Relaxed structures: Cs2NaFeH6

Films of Cs2NaFeH6 with (11-20) faces were cut to different thicknesses. Each has the bulk's composition, and bare surfaces. Indices refer to the conventional cell of the ordered crystal (P-3m1). The in-plane lattice was held at the bulk's, and all atoms relaxed.

The (11-20) surface of Cs2NaFeH6 (P-3m1), 6.2 Å film, spin-polarized, relaxed in PBEsol:
20
Lattice="5.5164 0 0 0 10.6716 0 0 0 18.3734" pbc="T T F"
H 3.52 4.786 6.87
H 1.996 5.886 6.87
Cs 3.889 2.007 7.607
Cs 1.628 8.665 7.607
Na 0 5.336 7.7
H 1.837 4.027 8.036
H 3.68 6.644 8.036
Fe 2.758 5.336 8.121
H 3.795 4.578 9.145
H 1.721 6.094 9.145
H 1.721 0.758 9.228
H 3.795 9.914 9.228
Fe 2.758 0 10.253
H 3.68 1.309 10.338
H 1.837 9.363 10.338
Na 0 0 10.673
Cs 1.628 3.329 10.766
Cs 3.889 7.343 10.766
H 1.996 0.55 11.503
H 3.52 10.121 11.503

The (11-20) surface of Cs2NaFeH6 (P-3m1), 9.2 Å film, spin-polarized, relaxed in PBEsol:
30
Lattice="5.5164 0 0 0 10.6716 0 0 0 21.4539" pbc="T T F"
H 3.554 4.601 6.685
H 1.962 6.07 6.685
Na 0 5.336 7.322
H 1.817 4.029 7.737
H 3.7 6.643 7.737
Cs 3.836 1.972 7.841
Fe 2.758 5.336 7.83
Cs 1.681 8.699 7.841
H 3.752 4.626 8.897
H 1.764 6.046 8.897
H 1.844 0.606 9.536
H 3.673 10.066 9.536
Na 0 0 10.727
Fe 2.758 0 10.727
H 3.661 1.338 10.727
Cs 1.465 3.648 10.727
Cs 4.052 7.024 10.727
H 1.855 9.334 10.727
H 1.844 0.606 11.918
H 3.673 10.066 11.918
H 3.752 4.626 12.557
H 1.764 6.046 12.557
Cs 3.836 1.972 13.613
Fe 2.758 5.336 13.623
Cs 1.681 8.699 13.613
H 1.817 4.029 13.717
H 3.7 6.643 13.717
Na 0 5.336 14.132
H 3.554 4.601 14.769
H 1.962 6.07 14.769

The (11-20) surface of Cs2NaFeH6 (P-3m1), 12.3 Å film, spin-polarized, relaxed in PBEsol:
40
Lattice="5.5164 0 0 0 10.6716 0 0 0 24.5345" pbc="T T F"
H 3.569 4.635 6.764
H 1.948 6.036 6.764
Na 0 5.336 7.485
Cs 3.88 1.984 7.761
H 1.834 4.019 7.814
H 3.682 6.653 7.814
Cs 1.636 8.688 7.761
Fe 2.758 5.336 7.917
H 3.762 4.627 8.979
H 1.754 6.044 8.979
H 1.832 0.625 9.395
H 3.684 10.047 9.395
Na 0 0 10.627
Fe 2.758 0 10.575
H 3.681 1.32 10.603
H 1.836 9.352 10.603
Cs 1.619 3.586 10.838
Cs 3.897 7.085 10.838
H 1.871 0.602 11.766
H 3.645 10.069 11.766
H 3.645 4.733 12.768
H 1.871 5.938 12.768
Cs 3.897 1.75 13.696
Cs 1.619 8.922 13.696
H 1.836 4.016 13.931
Na 0 5.336 13.907
H 3.681 6.656 13.931
Fe 2.758 5.336 13.96
H 3.684 4.711 15.139
H 1.832 5.96 15.139
H 1.754 0.708 15.555
H 3.762 9.963 15.555
Fe 2.758 0 16.618
H 3.682 1.317 16.721
H 1.834 9.354 16.721
Cs 1.636 3.352 16.773
Cs 3.88 7.319 16.773
Na 0 0 17.049
H 1.948 0.701 17.77
H 3.569 9.971 17.77
